Relaxed structures: I4/mcm CuAl2(110) on P42/nmc ZrO2(001)

3 cells of CuAl2(110) on 5 of ZrO2(001), with [1-11] along [110]; the film is strained by +4.8% and +1.4% in the plane and −2.4% along its normal. The learned potential PET-MAD placed the film on the substrate, for up to three pairs of terminations. DFT then relaxed up to 6 Å on each side of the interface, with the rest of the substrate held and the rest of the film rigid, and the same atoms of each slab alone.

The strained slab of I4/mcm CuAl2(110) alone (36 Al and 18 Cu atoms), relaxed in r2SCAN+rVV10:
54
Lattice="3.5958 3.5958 0 -10.7875 7.1917 0 0 0 24" pbc="T T F"
Al -2.179 2.971 6.634
Al 0.617 3.918 6.634
Al -4.178 5.117 6.634
Al -8.972 6.315 6.634
Al -3.378 7.765 6.634
Al -8.172 8.964 6.634
Al -0.181 1.048 8.032
Al -1.38 5.842 8.032
Al -6.174 7.041 8.032
Cu 1.617 2.845 8.728
Cu -0.781 3.444 8.737
Cu -3.177 4.044 8.728
Cu -5.575 4.643 8.737
Cu -4.376 8.839 8.728
Cu -6.774 9.437 8.737
Al 1.018 5.242 9.407
Al -3.777 6.441 9.407
Al -8.571 7.64 9.407
Al 0.221 2.362 10.806
Al 3.015 3.329 10.807
Al -4.574 3.56 10.806
Al -1.78 4.527 10.807
Al -6.574 5.726 10.807
Al -5.772 8.355 10.806
Al 1.018 5.241 12.144
Al -3.777 6.44 12.144
Al -8.571 7.639 12.144
Cu -0.779 3.442 12.838
Cu -5.573 4.641 12.838
Cu -6.772 9.435 12.838
Cu 1.619 2.842 12.857
Cu -3.176 4.041 12.857
Cu -4.375 8.835 12.857
Al -0.18 1.048 13.537
Al -1.378 5.843 13.537
Al -6.173 7.041 13.537
Al -2.157 2.977 14.876
Al 0.589 3.901 14.877
Al -4.205 5.099 14.877
Al -9 6.298 14.877
Al -3.355 7.771 14.876
Al -8.15 8.97 14.876
Al -0.182 1.045 16.298
Al -1.381 5.839 16.298
Al -6.176 7.038 16.298
Cu 1.616 2.844 16.929
Cu -3.179 4.043 16.929
Cu -4.378 8.837 16.929
Cu -0.781 3.442 16.96
Cu -5.575 4.641 16.96
Cu -6.774 9.435 16.96
Al 1.016 5.242 17.31
Al -3.778 6.441 17.31
Al -8.573 7.639 17.31

The interface (36 Al, 18 Cu, 70 O and 35 Zr atoms), relaxed in r2SCAN+rVV10:
159
Lattice="3.5958 3.5958 0 -10.7875 7.1917 0 0 0 43.2" pbc="T T F"
O -1.817 3.604 6.562
O 1.779 3.603 6.562
O -9.008 7.199 6.562
O -5.412 7.199 6.562
O -1.817 7.199 6.562
Zr -1.815 1.804 7.509
Zr 1.781 1.804 7.509
Zr -5.411 5.4 7.509
Zr -1.815 5.4 7.509
Zr -5.411 8.995 7.509
O -0.016 1.808 8.447
O -7.208 5.404 8.447
O -3.612 5.404 8.447
O -0.016 5.404 8.447
O -7.208 9 8.447
O -1.815 3.605 9.179
O 1.781 3.605 9.179
O -9.006 7.201 9.179
O -5.41 7.201 9.179
O -1.815 7.201 9.179
Zr -3.615 3.597 10.149
Zr -0.019 3.597 10.149
Zr 3.577 3.597 10.149
Zr -7.211 7.193 10.149
Zr -3.615 7.193 10.149
O -0.006 1.799 11.154
O -7.198 5.395 11.154
O -3.602 5.395 11.154
O -0.007 5.395 11.154
O -7.198 8.991 11.154
O -1.8 3.596 11.759
O 1.796 3.596 11.759
O -8.991 7.192 11.759
O -5.395 7.192 11.759
O -1.799 7.192 11.759
Zr -1.798 1.798 12.768
Zr 1.798 1.798 12.768
Zr -5.394 5.394 12.768
Zr -1.798 5.394 12.768
Zr -5.394 8.99 12.768
O 0 1.798 13.809
O -7.192 5.394 13.809
O -3.596 5.394 13.809
O 0 5.394 13.809
O -7.192 8.99 13.809
O -5.394 3.596 14.328
O -1.798 3.596 14.328
O 1.798 3.596 14.328
O -8.99 7.192 14.328
O -5.394 7.192 14.328
Zr 0 0 15.369
Zr -3.596 3.596 15.369
Zr 0 3.596 15.369
Zr -7.192 7.192 15.369
Zr -3.596 7.192 15.369
O 0 1.798 16.41
O -7.192 5.394 16.41
O -3.596 5.394 16.41
O 0 5.394 16.41
O -7.192 8.99 16.41
O -5.394 3.596 16.928
O -1.798 3.596 16.928
O 1.798 3.596 16.928
O -8.99 7.192 16.928
O -5.394 7.192 16.928
Zr -1.798 1.798 17.97
Zr 1.798 1.798 17.97
Zr -5.394 5.394 17.97
Zr -1.798 5.394 17.97
Zr -5.394 8.99 17.97
O -0.019 1.629 18.934
O -3.615 5.291 18.981
O -7.17 5.362 19.017
O 0.008 5.444 19.035
O -7.178 9.099 18.954
O 1.711 3.563 19.514
O -8.924 7.191 19.524
O -1.745 3.617 19.587
O -5.401 7.18 19.597
O -1.861 7.048 19.683
Zr -3.584 3.636 20.543
Zr -7.198 10.779 20.468
Zr 0.023 3.786 20.638
Zr -7.198 7.041 20.603
Zr -3.652 7.076 20.708
O -0.017 1.899 21.454
O -4.07 5.281 21.529
O -7.247 8.912 21.474
O -7.29 5.29 21.654
O 0.081 5.552 21.714
O 1.893 3.65 22.071
O -9.157 7.165 22.104
O -1.702 3.78 22.334
O -5.55 7.116 22.378
O -2.118 7.019 22.605
Zr 1.767 1.813 22.977
Zr -1.582 1.87 23.049
Zr -5.657 8.974 23.124
Zr -5.581 5.304 23.365
Zr -1.531 5.374 23.612
O -3.583 5.123 24.033
O 0.103 1.804 24.075
O -7.398 9.03 24.08
O 0.499 4.833 24.231
O -7.58 5.825 24.175
Al -3.607 5.191 25.839
Al 1.038 4.155 25.903
Al -8.156 6.387 25.873
Cu -1.795 7.014 26.318
Cu -0.642 2.252 26.404
Cu -6.454 8.26 26.418
Cu -7.133 10.649 26.417
Cu -1.324 4.629 26.501
Cu -5.844 5.843 26.471
Al -8.944 8.863 27.041
Al -4.103 7.606 27.131
Al -3.053 2.869 27.194
Al -1.051 0.835 28.47
Al -0.113 3.655 28.482
Al -4.919 4.796 28.513
Al -2.276 5.673 28.529
Al -7.017 6.852 28.471
Al -6.078 9.665 28.487
Al -8.968 8.848 29.804
Al -2.98 2.861 29.886
Al -4.177 7.638 29.854
Cu -0.575 2.251 30.547
Cu -1.175 4.651 30.569
Cu -5.98 5.846 30.562
Cu -1.785 7.045 30.606
Cu -6.578 8.247 30.554
Cu -7.169 10.644 30.555
Al 1.218 4.051 31.283
Al -3.576 5.249 31.283
Al -8.371 6.448 31.283
Al 0.509 1.239 32.617
Al -1.667 3.269 32.615
Al -6.461 4.467 32.615
Al -0.69 6.034 32.617
Al -5.484 7.232 32.617
Al -7.66 9.261 32.615
Al 1.214 4.052 34.002
Al -3.58 5.251 34.002
Al -8.375 6.45 34.002
Cu -0.582 2.253 34.657
Cu -1.183 4.652 34.679
Cu -5.978 5.851 34.679
Cu -1.78 7.048 34.657
Cu -6.575 8.246 34.657
Cu -7.176 10.645 34.679
Al -2.977 2.857 35.364
Al -4.175 7.651 35.364
Al -8.97 8.85 35.364
Al -1.064 0.863 36.736
Al -0.107 3.642 36.734
Al -4.902 4.84 36.734
Al -2.262 5.658 36.736
Al -7.057 6.856 36.736
Al -6.1 9.635 36.734

The strained slab of I4/mcm CuAl2(110) alone (36 Al and 18 Cu atoms), relaxed in r2SCAN+rVV10:
54
Lattice="3.5958 3.5958 0 -10.7875 7.1917 0 0 0 24" pbc="T T F"
Al 1.204 4.061 6.635
Al -3.591 5.259 6.635
Al -8.385 6.458 6.635
Cu -0.594 2.263 7.038
Cu -1.193 4.66 7.049
Cu -5.988 5.859 7.049
Cu -1.793 7.057 7.038
Cu -6.587 8.256 7.038
Cu -7.186 10.653 7.049
Al -2.991 2.862 7.685
Al -4.19 7.656 7.685
Al -8.984 8.855 7.685
Al -1.065 0.875 9.098
Al -0.124 3.649 9.098
Al -4.919 4.847 9.098
Al -2.264 5.67 9.098
Al -7.058 6.869 9.098
Al -6.117 9.642 9.098
Al -2.991 2.862 10.424
Al -4.19 7.657 10.425
Al -8.985 8.855 10.425
Cu -1.194 4.661 11.133
Cu -5.988 5.859 11.133
Cu -7.187 10.654 11.133
Cu -0.595 2.263 11.158
Cu -1.793 7.057 11.158
Cu -6.588 8.256 11.158
Al 1.204 4.061 11.854
Al -3.591 5.259 11.854
Al -8.385 6.458 11.854
Al 0.494 1.249 13.188
Al -1.681 3.279 13.187
Al -6.476 4.477 13.187
Al -0.705 6.043 13.188
Al -5.499 7.242 13.188
Al -7.675 9.271 13.187
Al 1.2 4.062 14.573
Al -3.595 5.261 14.573
Al -8.389 6.46 14.573
Cu -0.596 2.263 15.228
Cu -1.795 7.058 15.228
Cu -6.59 8.256 15.228
Cu -1.198 4.662 15.25
Cu -5.992 5.861 15.25
Cu -7.191 10.655 15.25
Al -2.991 2.867 15.935
Al -4.19 7.661 15.935
Al -8.984 8.86 15.935
Al -1.078 0.873 17.308
Al -0.122 3.652 17.305
Al -4.916 4.85 17.305
Al -2.277 5.668 17.308
Al -7.071 6.866 17.308
Al -6.115 9.645 17.305
